Relaxed structures: I41/amd ScVO4(100) on Cmcm CaSO4(100)

1 cell of ScVO4(100) on 1 of CaSO4(100), with [001] along [010]; the film is strained by +2.9% and +1.0% in the plane and −0.9% along its normal. The learned potential PET-MAD placed the film on the substrate, for up to three pairs of terminations. DFT then relaxed up to 6 Å on each side of the interface, with the rest of the substrate held and the rest of the film rigid, and the same atoms of each slab alone.

The interface (12 Ca, 96 O, 12 S, 12 Sc and 12 V atoms), relaxed in r2SCAN+rVV10:
144
Lattice="6.1802 0 0 0 6.9712 0 0 0 53.76" pbc="T T F"
O 6.127 1.747 6.921
O 0.054 5.233 6.923
O 1.854 0.574 7.93
O 1.854 2.918 7.933
O 4.328 4.059 7.933
O 4.326 6.402 7.937
S 0.934 1.746 7.991
S 5.246 5.231 7.994
Ca 4.066 1.745 8.168
Ca 2.111 5.231 8.168
O 0.186 1.744 9.283
O 5.996 5.231 9.285
O 3.147 1.741 10.375
O 3.034 5.231 10.376
Ca 0.917 1.743 11.549
O 4.911 0.56 11.557
S 4.026 1.743 11.566
O 4.91 2.926 11.556
O 1.27 4.045 11.554
S 2.154 5.229 11.566
Ca 5.262 5.229 11.551
O 1.269 6.411 11.559
O 3.157 1.743 12.758
O 3.023 5.228 12.758
O 0.067 1.743 13.854
O 6.114 5.228 13.854
O 1.824 0.563 15.043
S 0.94 1.743 15.043
Ca 4.013 1.743 15.043
O 1.824 2.922 15.043
O 4.356 4.049 15.043
Ca 2.167 5.228 15.043
S 5.24 5.228 15.043
O 4.356 6.408 15.043
O 0.067 1.743 16.231
O 6.114 5.228 16.231
O 3.157 1.743 17.327
O 3.023 5.228 17.327
O 4.914 0.563 18.515
Ca 0.923 1.743 18.515
S 4.03 1.743 18.515
O 4.914 2.922 18.515
O 1.266 4.049 18.515
S 2.15 5.228 18.515
Ca 5.257 5.228 18.515
O 1.266 6.408 18.515
O 3.157 1.743 19.704
O 3.023 5.228 19.704
O 0.067 1.743 20.799
O 6.114 5.228 20.799
O 1.816 0.56 22.01
S 0.928 1.742 21.999
Ca 3.997 1.742 22.012
O 1.816 2.925 22.012
O 4.364 4.046 22.01
Ca 2.183 5.228 22.012
S 5.253 5.229 21.999
O 4.364 6.411 22.012
O 0.034 1.742 23.18
O 6.146 5.229 23.18
O 3.139 1.74 24.295
O 3.039 5.228 24.296
Ca 0.876 1.742 25.448
Ca 5.302 5.227 25.448
S 3.962 1.742 25.526
S 2.216 5.227 25.527
O 4.847 0.561 25.564
O 4.847 2.923 25.561
O 1.331 4.046 25.562
O 1.331 6.408 25.563
O 3.004 1.742 26.662
O 3.174 5.227 26.663
O 0.453 1.745 27.687
O 5.724 5.227 27.686
O 4.313 0.42 28.853
Sc 2.338 1.744 28.865
V 5.415 1.743 28.887
O 4.31 3.065 28.854
O 1.864 3.907 28.856
V 0.761 5.229 28.887
Sc 3.839 5.228 28.867
O 1.863 6.552 28.854
O 0.272 1.744 30.234
O 5.899 5.229 30.233
O 2.753 1.742 30.911
O 3.42 5.232 30.912
O 4.936 0.413 32.241
Sc 0.839 1.741 32.237
V 3.883 1.745 32.215
O 4.931 3.081 32.241
O 1.241 3.893 32.24
V 2.29 5.229 32.215
Sc 5.334 5.233 32.236
O 1.236 6.561 32.24
O 2.749 1.741 33.507
O 3.423 5.233 33.507
O 0.333 1.745 34.269
O 5.839 5.23 34.269
O 4.303 0.431 35.566
Sc 2.28 1.746 35.565
V 5.385 1.745 35.566
O 4.292 3.052 35.565
O 1.874 3.919 35.563
V 0.788 5.231 35.566
Sc 3.893 5.229 35.565
O 1.874 6.542 35.568
O 0.333 1.747 36.863
O 5.839 5.226 36.862
O 2.749 1.744 37.624
O 3.424 5.231 37.624
O 4.964 0.434 38.919
Sc 0.803 1.743 38.921
V 3.878 1.745 38.921
O 4.964 3.057 38.923
O 1.213 3.917 38.922
V 2.295 5.23 38.921
Sc 5.37 5.231 38.921
O 1.202 6.538 38.921
O 2.749 1.741 40.218
O 3.423 5.233 40.218
O 0.333 1.745 40.98
O 5.839 5.23 40.98
O 4.32 0.416 42.26
Sc 2.284 1.746 42.28
V 5.381 1.743 42.263
O 4.314 3.067 42.26
O 1.856 3.904 42.258
V 0.792 5.23 42.263
Sc 3.895 5.229 42.278
O 1.855 6.557 42.263
O 0.341 1.744 43.552
O 5.831 5.225 43.551
O 2.773 1.741 44.319
O 3.403 5.228 44.317
Sc 0.924 1.738 45.519
Sc 5.25 5.231 45.521
O 4.979 0.42 45.736
V 3.876 1.744 45.69
O 4.972 3.073 45.74
O 1.207 3.894 45.735
V 2.299 5.225 45.686
O 1.194 6.548 45.733
O 2.656 1.737 46.828
O 3.518 5.232 46.827

The slab of Cmcm CaSO4(100) alone (12 Ca, 48 O and 12 S atoms), relaxed in r2SCAN+rVV10:
72
Lattice="6.1802 0 0 0 6.9712 0 0 0 33.6" pbc="T T F"
O 6.127 1.747 6.943
O 0.054 5.233 6.946
O 1.854 0.574 7.952
S 0.934 1.746 8.013
O 1.854 2.918 7.955
O 4.328 4.059 7.955
S 5.246 5.231 8.017
O 4.326 6.402 7.959
Ca 4.066 1.745 8.191
Ca 2.111 5.231 8.19
O 0.186 1.744 9.305
O 5.996 5.231 9.308
O 3.147 1.741 10.397
O 3.034 5.231 10.398
O 4.911 0.56 11.58
Ca 0.917 1.743 11.572
S 4.026 1.743 11.588
O 4.91 2.926 11.578
O 1.27 4.045 11.576
S 2.154 5.229 11.588
Ca 5.262 5.229 11.573
O 1.269 6.411 11.581
O 3.157 1.743 12.781
O 3.023 5.228 12.781
O 0.067 1.743 13.877
O 6.114 5.228 13.877
O 1.824 0.563 15.065
S 0.94 1.743 15.065
Ca 4.013 1.743 15.065
O 1.824 2.922 15.065
O 4.356 4.049 15.065
Ca 2.167 5.228 15.065
S 5.24 5.228 15.065
O 4.356 6.408 15.065
O 0.067 1.743 16.253
O 6.114 5.228 16.253
O 3.157 1.743 17.349
O 3.023 5.228 17.349
O 4.914 0.563 18.538
Ca 0.923 1.743 18.538
S 4.03 1.743 18.538
O 4.914 2.922 18.538
O 1.266 4.049 18.538
S 2.15 5.228 18.538
Ca 5.257 5.228 18.538
O 1.266 6.408 18.538
O 3.157 1.743 19.726
O 3.023 5.228 19.726
O 0.067 1.743 20.822
O 6.114 5.228 20.822
O 1.827 0.561 22.021
S 0.941 1.743 22.012
Ca 4.014 1.743 22.029
O 1.826 2.926 22.021
O 4.353 4.046 22.02
Ca 2.165 5.229 22.029
S 5.239 5.229 22.012
O 4.353 6.411 22.019
O 0.062 1.744 23.206
O 6.116 5.23 23.206
O 3.277 1.744 24.292
O 2.902 5.232 24.291
Ca 0.98 1.746 25.419
Ca 5.198 5.232 25.419
O 4.948 0.575 25.643
S 4.029 1.746 25.583
O 4.947 2.919 25.639
O 1.231 4.06 25.638
S 2.15 5.232 25.581
O 1.231 6.404 25.639
O 3.044 1.748 26.656
O 3.134 5.232 26.655

The strained slab of I41/amd ScVO4(100) alone (48 O, 12 Sc and 12 V atoms), relaxed in r2SCAN+rVV10:
72
Lattice="6.1802 0 0 0 6.9712 0 0 0 33.6" pbc="T T F"
O 0.425 1.744 7.213
O 5.745 5.228 7.213
O 4.289 0.415 8.32
O 4.288 3.071 8.319
O 1.881 3.901 8.319
O 1.882 6.557 8.318
V 5.389 1.743 8.359
V 0.782 5.229 8.358
Sc 2.152 1.743 8.517
Sc 4.018 5.229 8.516
O 0.301 1.744 9.731
O 5.869 5.229 9.731
O 2.738 1.743 10.491
O 3.432 5.231 10.491
O 4.942 0.416 11.784
Sc 0.809 1.743 11.767
V 3.88 1.745 11.778
O 4.939 3.075 11.784
O 1.23 3.9 11.784
V 2.289 5.23 11.778
Sc 5.361 5.232 11.767
O 1.226 6.558 11.783
O 2.747 1.742 13.063
O 3.421 5.234 13.064
O 0.332 1.747 13.825
O 5.837 5.231 13.826
O 4.301 0.432 15.123
Sc 2.278 1.747 15.122
V 5.383 1.746 15.122
O 4.29 3.053 15.122
O 1.872 3.921 15.12
V 0.786 5.232 15.122
Sc 3.891 5.23 15.122
O 1.872 6.544 15.125
O 0.331 1.748 16.419
O 5.837 5.228 16.419
O 2.747 1.745 17.181
O 3.422 5.232 17.181
O 4.962 0.435 18.476
Sc 0.801 1.745 18.478
V 3.876 1.746 18.478
O 4.962 3.058 18.48
O 1.211 3.918 18.478
V 2.293 5.231 18.478
Sc 5.368 5.233 18.478
O 1.2 6.539 18.477
O 2.747 1.742 19.774
O 3.421 5.234 19.775
O 0.332 1.747 20.536
O 5.837 5.231 20.537
O 4.318 0.417 21.817
Sc 2.282 1.748 21.837
V 5.38 1.744 21.82
O 4.312 3.069 21.816
O 1.854 3.905 21.815
V 0.791 5.231 21.82
Sc 3.893 5.23 21.835
O 1.853 6.558 21.819
O 0.339 1.746 23.109
O 5.829 5.226 23.108
O 2.771 1.742 23.876
O 3.401 5.229 23.873
Sc 0.923 1.739 25.076
Sc 5.248 5.232 25.078
V 3.874 1.746 25.247
V 2.297 5.226 25.243
O 4.977 0.421 25.293
O 4.97 3.075 25.296
O 1.205 3.895 25.292
O 1.192 6.549 25.29
O 2.654 1.738 26.385
O 3.516 5.233 26.384
